Relaxed structures from a DFT study of interstitial C near the interface of SiO2 on 4H-SiC(1-100)

They can include metastable forms and reference structures, such as a clean host or a free molecule. Learned potentials proposed many of the starting structures, and made any amorphous part.

A periodic cell (C81H4O69Si112, charge -1, net moment 1 μB), relaxed in HSE06:
266
Lattice="12.3112 0 0 0 10.0772 0 -0.1149 0.7693 25.09" pbc="T T T"
C 4.611 7.172 0.15
Si 7.628 5.15 0.178
Si 4.531 5.258 0.161
C 7.77 7.055 0.192
C 1.494 7.164 0.234
H 3.039 10.005 0.17
Si 10.749 5.125 0.329
Si 1.479 5.274 0.301
C 10.746 7.017 0.355
C 6.079 4.554 1.031
Si 6.101 2.669 1.129
Si 3.029 2.761 1.103
C 9.159 4.519 1.106
C 12.295 4.513 1.146
Si 3.061 7.738 1.129
Si 6.171 7.749 1.052
Si 12.294 2.627 1.15
Si 9.19 2.674 1.22
C 3.035 4.655 1.159
Si 9.221 7.736 1.194
Si 12.281 7.739 1.179
C 3.047 9.605 1.192
C 6.173 9.632 1.157
C 9.197 9.631 1.18
C 12.235 9.617 1.192
Si 1.503 0.17 2.038
Si 4.596 0.177 2.018
C 1.53 2.062 2.008
C 4.552 2.076 1.981
Si 7.669 0.167 2.089
Si 10.726 0.165 2.099
C 7.638 2.062 2.053
C 10.745 2.059 2.066
C 6.154 7.091 2.839
Si 3.043 5.224 2.925
Si 6.115 5.191 2.853
Si 9.188 5.189 2.893
Si 12.272 5.177 2.918
C 3.055 7.111 2.906
C 9.214 7.085 2.935
C 12.282 7.077 2.928
Si 1.512 2.679 3.793
Si 4.572 2.68 3.777
Si 7.654 2.682 3.814
Si 10.742 2.682 3.831
C 1.493 4.568 3.783
C 4.587 4.571 3.764
C 7.658 4.569 3.757
C 10.726 4.569 3.801
Si 1.511 7.721 3.812
Si 4.607 7.722 3.776
Si 7.67 7.711 3.801
Si 10.749 7.708 3.833
C 1.5 9.609 3.809
C 4.598 9.609 3.791
C 7.672 9.599 3.837
C 10.737 9.599 3.85
Si 3.052 0.149 4.691
Si 6.123 0.159 4.702
Si 9.202 0.159 4.733
Si 12.284 0.16 4.718
C 3.042 2.041 4.663
C 6.114 2.048 4.66
C 9.199 2.058 4.708
C 12.284 2.059 4.696
Si 1.478 5.197 5.546
Si 4.588 5.194 5.543
Si 7.673 5.2 5.536
Si 10.732 5.204 5.59
C 1.504 7.091 5.579
C 4.601 7.093 5.554
C 7.675 7.091 5.565
C 10.744 7.094 5.602
Si 3.042 2.659 6.435
Si 6.118 2.665 6.433
C 3.002 4.546 6.356
C 6.152 4.551 6.367
Si 9.201 2.686 6.488
Si 12.28 2.686 6.475
C 9.198 4.576 6.471
C 12.265 4.575 6.478
Si -0.027 7.718 6.494
Si 3.057 7.71 6.472
Si 6.138 7.725 6.461
Si 9.201 7.72 6.487
C -0.029 9.609 6.489
C 3.043 9.591 6.463
C 6.135 9.601 6.464
C 9.21 9.611 6.5
C 4.585 1.986 7.275
C 1.5 2.056 7.345
C 7.655 2.06 7.347
C 10.749 2.07 7.381
Si 1.515 10.235 7.371
Si 4.589 10.17 7.378
Si 7.661 10.24 7.372
Si 10.751 10.248 7.388
Si 2.987 5.182 8.111
Si 6.153 5.206 8.126
C 3.034 7.064 8.225
C 6.184 7.093 8.197
Si 9.192 5.215 8.263
Si 12.265 5.212 8.271
C -0.036 7.104 8.28
C 9.209 7.108 8.268
C 4.549 4.427 8.729
Si 4.586 2.616 9.016
Si 1.5 2.681 9.12
Si 7.647 2.697 9.121
C 1.503 4.571 9.137
C 7.631 4.58 9.108
Si 1.534 7.723 9.138
C 1.51 9.613 9.15
C 7.674 9.625 9.147
Si 10.752 2.7 9.171
C 10.725 4.593 9.19
Si 7.66 7.736 9.151
Si 10.733 7.739 9.169
C 4.599 9.526 9.15
C 10.759 9.629 9.166
Si 4.635 7.351 9.29
C 4.739 5.429 9.715
C 3.057 2.035 9.921
C 6.1 2.081 9.982
C 9.194 2.072 10.003
Si 3.084 10.191 10.011
Si 6.106 10.241 10.003
Si 9.214 10.267 10.034
C -0.012 2.089 10.093
Si -0.014 10.26 10.073
Si 1.526 5.256 10.915
Si 7.607 5.25 10.872
C 1.538 7.145 10.93
Si 10.721 5.259 10.989
C 7.662 7.155 10.962
C 10.716 7.153 10.975
C 4.671 7.268 11.276
Si 4.722 5.396 11.463
Si 3.052 2.723 11.614
Si 6.077 2.703 11.752
Si 9.22 2.697 11.765
C 9.132 4.577 11.766
Si -0.025 7.762 11.793
C 3.052 9.626 11.829
C 6.171 9.748 11.804
C 9.234 9.699 11.828
Si -0.009 2.768 11.902
C 3.017 4.606 11.853
C -0.043 4.661 11.905
Si 3.064 7.768 11.896
Si 9.184 7.823 11.865
Si 6.209 7.9 11.938
C -0.014 9.631 11.88
C 6.28 4.555 12.042
C 4.517 2.127 12.621
C 1.61 2.088 12.651
C 7.641 2.142 12.655
C 10.743 2.097 12.692
Si 1.557 10.271 12.691
Si 4.594 10.315 12.667
Si 7.688 10.366 12.68
Si 10.77 10.301 12.772
O 8.806 4.928 13.157
O 3.047 6.947 13.341
O 12.223 7.097 13.296
Si 2.855 5.341 13.545
O 9.032 7.585 13.511
Si 7.294 4.416 13.609
Si 0.014 5.501 13.607
O 6.459 7.562 13.552
H 10.666 2.491 13.713
O 2.102 2.546 13.943
O 7.455 2.806 13.938
Si 3.736 2.821 14.133
H 4.632 9.853 14.072
O 1.71 9.775 14.233
O 7.707 9.772 14.207
O 1.442 5.19 14.291
O 3.938 4.451 14.393
Si 7.75 8.147 14.366
O 10.832 9.848 14.357
O 11.291 5.111 14.791
O 6.772 5.095 14.953
O 4.174 2.125 15.503
Si 1.769 9.054 15.667
O 2.804 7.805 15.768
Si 11.21 9.451 15.88
O 7.732 7.852 15.957
O 0.253 8.558 15.97
Si 11.283 4.712 16.353
Si 6.115 5.205 16.417
O 5.09 6.465 16.42
O 10.98 3.127 16.469
O 10.003 8.73 16.646
O 11.544 0.666 16.768
Si 4.012 7.581 16.827
O 2.288 10.147 16.76
Si 4.174 2.891 16.924
O 5.462 3.837 16.98
O 2.93 3.908 17.1
O 0.396 4.968 17.13
O 10.061 5.469 17.072
O 4.639 9.081 17.104
Si 8.558 8.39 17.271
O 7.343 5.362 17.415
Si 11.686 2.071 17.464
O 0.915 2.478 17.709
Si 3.594 10.198 17.724
Si 1.5 3.982 17.821
O 4.163 1.625 17.945
O 7.795 9.665 17.981
Si 8.782 5.577 18.051
O 3.295 7.137 18.216
O 8.731 7.189 18.382
O 11.03 2.142 18.932
O 8.91 4.39 19.169
O 3.195 9.63 19.192
O 1.781 4.385 19.358
Si 8.018 10.23 19.514
Si 3.344 8.052 19.551
O 9.589 9.827 19.649
O 7.883 1.812 19.788
O 4.816 7.813 20.159
Si 8.559 3.269 20.318
O 11.703 8.194 20.347
O 2.083 7.637 20.445
Si 11.277 2.18 20.53
O 7.012 9.34 20.482
Si 10.677 9.399 20.757
Si 1.198 4.368 20.861
O 0.191 3.113 21
O 11.537 0.668 21.058
O 9.902 2.807 21.099
O 0.39 5.767 21.054
Si 0.618 7.372 21.06
Si 6.112 8.089 21.073
O 6.931 6.693 21.23
O 7.769 4.194 21.427
O 2.432 4.157 21.923
O 9.686 8.975 21.95
Si 7.792 5.66 22.152
O 9.234 6.43 22.331
O 5.497 8.344 22.537
O 0.634 7.91 22.566
Si 9.379 7.884 23.067
O 2.941 8.965 23.122
Si 2.741 4.504 23.477
Si 4.477 8.921 23.624
O 4.092 5.409 23.736
O 7.31 5.473 23.697
Si 1.413 8.787 23.654
O 0.771 10.295 23.692
O 4.969 10.484 23.743
O 10.493 0.845 23.897
O 7.651 0.878 23.864
O 1.456 5.415 23.887
O 8.008 8.222 23.908
H 10.682 5.494 24.004
O 10.654 8.101 24.042
O 2.854 3.252 24.541
Si 11.979 1.018 24.572
Si 6.178 1.098 24.56
Si 9.072 1.184 24.609
O 5.969 2.706 24.738
O -0.102 2.634 24.76
O 9.087 2.804 24.809

A periodic cell (C81H4O69Si112, charge -2), relaxed in HSE06:
266
Lattice="12.3112 0 0 0 10.0772 0 -0.1149 0.7693 25.09" pbc="T T T"
C 4.614 7.176 0.15
Si 7.631 5.153 0.182
Si 4.535 5.261 0.165
C 7.772 7.058 0.191
C 1.497 7.169 0.233
H 3.041 10.009 0.17
Si 10.752 5.128 0.33
Si 1.482 5.277 0.305
C 10.75 7.021 0.352
C 6.082 4.558 1.03
Si 6.104 2.672 1.132
Si 3.032 2.764 1.108
C 9.164 4.523 1.102
C 12.298 4.516 1.144
Si 3.064 7.742 1.135
Si 6.174 7.752 1.056
Si 12.297 2.63 1.153
Si 9.192 2.678 1.221
C 3.039 4.659 1.16
Si 9.225 7.739 1.194
Si 12.283 7.742 1.181
C 3.05 9.609 1.192
C 6.176 9.635 1.157
C 9.2 9.635 1.179
C 12.238 9.62 1.192
Si 1.506 0.173 2.043
Si 4.598 0.181 2.024
C 1.532 2.064 2.007
C 4.555 2.08 1.981
Si 7.672 0.172 2.093
Si 10.728 0.168 2.102
C 7.641 2.067 2.051
C 10.748 2.063 2.065
C 6.157 7.094 2.838
Si 3.048 5.226 2.933
Si 6.119 5.194 2.861
Si 9.191 5.193 2.896
Si 12.276 5.179 2.921
C 3.058 7.114 2.905
C 9.219 7.089 2.929
C 12.286 7.08 2.926
Si 1.516 2.682 3.798
Si 4.575 2.687 3.784
Si 7.654 2.69 3.818
Si 10.744 2.685 3.834
C 1.495 4.57 3.781
C 4.59 4.576 3.768
C 7.664 4.574 3.754
C 10.73 4.572 3.797
Si 1.515 7.723 3.817
Si 4.609 7.724 3.783
Si 7.675 7.715 3.802
Si 10.752 7.711 3.835
C 1.503 9.611 3.81
C 4.601 9.613 3.791
C 7.674 9.605 3.835
C 10.739 9.601 3.849
Si 3.056 0.151 4.699
Si 6.125 0.17 4.706
Si 9.203 0.162 4.736
Si 12.287 0.162 4.722
C 3.044 2.043 4.663
C 6.117 2.058 4.661
C 9.201 2.061 4.706
C 12.287 2.06 4.695
Si 7.668 5.204 5.547
Si 1.485 5.198 5.552
Si 4.603 5.194 5.564
Si 10.734 5.205 5.592
C 1.507 7.091 5.579
C 4.604 7.096 5.551
C 7.683 7.096 5.554
C 10.748 7.096 5.599
Si 3.048 2.665 6.442
Si 6.117 2.691 6.446
C 3.003 4.548 6.355
C 6.164 4.57 6.385
Si -0.029 2.687 6.479
Si 9.199 2.691 6.491
C 9.204 4.579 6.464
C 12.268 4.575 6.476
Si -0.024 7.717 6.495
Si 3.064 7.701 6.483
Si 6.147 7.733 6.454
Si 9.202 7.72 6.488
C -0.027 9.609 6.489
C 3.044 9.585 6.465
C 6.137 9.609 6.455
C 9.211 9.613 6.498
C 4.585 1.98 7.267
C 1.502 2.054 7.345
C 7.655 2.06 7.344
C 10.749 2.07 7.379
Si 1.519 10.233 7.373
Si 4.592 10.172 7.381
Si 7.659 10.244 7.372
Si 10.751 10.248 7.388
Si 3 5.153 8.136
Si 6.12 5.216 8.225
C 3.038 7.044 8.229
C 6.197 7.115 8.169
Si 9.191 5.208 8.262
Si 12.265 5.209 8.275
C -0.035 7.101 8.278
C 9.211 7.105 8.264
C 4.536 4.394 8.705
Si 4.584 2.623 9.008
Si 1.502 2.679 9.124
Si 7.646 2.7 9.12
C 1.489 4.566 9.143
C 7.657 4.565 9.101
Si 1.542 7.713 9.135
Si 7.651 7.735 9.141
C 4.6 9.537 9.147
C 1.51 9.605 9.149
C 7.675 9.626 9.145
Si 10.75 2.7 9.173
C 10.726 4.591 9.187
Si 10.731 7.734 9.164
C 10.759 9.625 9.164
Si 4.657 7.287 9.294
C 4.884 5.426 9.704
C 3.054 2.023 9.923
C 6.1 2.08 9.985
C 9.194 2.066 10.003
Si 3.088 10.186 10.007
Si 6.102 10.243 10
Si 9.211 10.265 10.031
C -0.014 2.083 10.092
Si -0.014 10.255 10.069
Si 1.521 5.248 10.913
Si 7.552 5.242 10.853
C 1.532 7.137 10.93
Si 10.703 5.253 10.986
C 10.711 7.148 10.971
C 7.651 7.151 10.956
C 4.665 7.262 11.279
Si 4.71 5.388 11.415
Si 3.046 2.718 11.608
Si 6.071 2.704 11.754
Si 9.209 2.701 11.759
C 9.106 4.581 11.757
Si -0.029 7.755 11.787
C 3.046 9.617 11.828
C 6.167 9.742 11.804
C 9.229 9.691 11.825
Si -0.016 2.763 11.899
C 3.007 4.597 11.852
C 12.255 4.656 11.905
Si 3.061 7.758 11.891
Si 9.175 7.813 11.854
Si 6.201 7.891 11.932
C -0.019 9.624 11.878
C 6.26 4.547 12.069
C 1.602 2.082 12.65
C 4.509 2.118 12.621
C 7.636 2.136 12.659
C 10.734 2.093 12.688
Si 1.553 10.267 12.681
Si 4.589 10.307 12.662
Si 7.682 10.362 12.675
Si 10.762 10.298 12.763
O 8.799 4.922 13.157
O 3.034 6.943 13.343
O 12.217 7.093 13.295
Si 2.853 5.334 13.534
O 9.032 7.58 13.507
Si 7.29 4.404 13.609
Si 0.012 5.496 13.599
O 6.456 7.557 13.554
H 10.658 2.486 13.709
O 2.093 2.534 13.947
O 7.467 2.795 13.95
Si 3.727 2.817 14.125
H 4.626 9.847 14.069
O 1.7 9.774 14.231
O 7.708 9.767 14.207
O 1.437 5.185 14.29
O 3.927 4.444 14.401
Si 7.749 8.143 14.356
O 10.831 9.851 14.356
O 11.291 5.114 14.794
O 6.791 5.082 14.971
O 4.162 2.123 15.502
Si 1.764 9.053 15.659
O 2.799 7.805 15.771
Si 11.209 9.453 15.874
O 7.734 7.849 15.954
O 0.25 8.559 15.975
Si 11.276 4.713 16.349
Si 6.113 5.201 16.417
O 5.088 6.463 16.418
O 10.977 3.127 16.472
O 10.005 8.734 16.651
O 11.543 0.665 16.772
Si 4.011 7.58 16.821
O 2.283 10.145 16.758
Si 4.167 2.892 16.917
O 5.455 3.837 16.986
O 2.924 3.911 17.106
O 0.384 4.969 17.141
O 10.048 5.464 17.067
O 4.637 9.081 17.103
Si 8.557 8.389 17.263
O 7.322 5.368 17.441
Si 11.683 2.071 17.463
O 0.912 2.479 17.715
Si 3.59 10.199 17.716
Si 1.493 3.984 17.823
O 4.156 1.626 17.943
Si 8.774 5.579 18.05
O 7.796 9.664 17.98
O 3.298 7.136 18.215
O 8.733 7.191 18.381
O 11.027 2.144 18.933
O 8.911 4.391 19.169
O 3.194 9.632 19.188
O 1.777 4.387 19.361
Si 3.345 8.054 19.546
Si 8.019 10.23 19.512
O 9.591 9.831 19.649
O 7.883 1.813 19.787
O 4.817 7.817 20.156
Si 8.558 3.272 20.318
O 11.706 8.198 20.346
O 2.085 7.637 20.441
Si 11.276 2.184 20.529
O 7.014 9.342 20.482
Si 10.678 9.402 20.757
Si 1.198 4.372 20.864
O 0.187 3.118 21.002
O 11.538 0.672 21.057
O 9.9 2.809 21.099
O 0.389 5.773 21.057
Si 0.622 7.377 21.061
Si 6.111 8.091 21.074
O 6.929 6.694 21.228
O 7.768 4.197 21.425
O 2.431 4.162 21.925
O 9.687 8.975 21.947
Si 7.792 5.663 22.154
O 9.235 6.434 22.323
O 5.495 8.346 22.534
O 0.64 7.919 22.564
Si 9.38 7.886 23.066
O 2.945 8.972 23.121
Si 2.743 4.51 23.482
Si 4.479 8.925 23.629
O 4.095 5.414 23.735
O 7.314 5.477 23.696
Si 1.417 8.793 23.658
O 0.772 10.3 23.69
O 4.976 10.487 23.739
O 10.496 0.848 23.895
O 7.655 0.882 23.864
O 1.459 5.423 23.886
O 8.009 8.221 23.904
H 10.688 5.503 24.002
O 10.657 8.103 24.037
O 2.856 3.257 24.541
Si 11.981 1.021 24.576
Si 6.182 1.102 24.565
Si 9.076 1.188 24.613
O 5.972 2.709 24.737
O -0.1 2.638 24.758
O 9.091 2.808 24.807
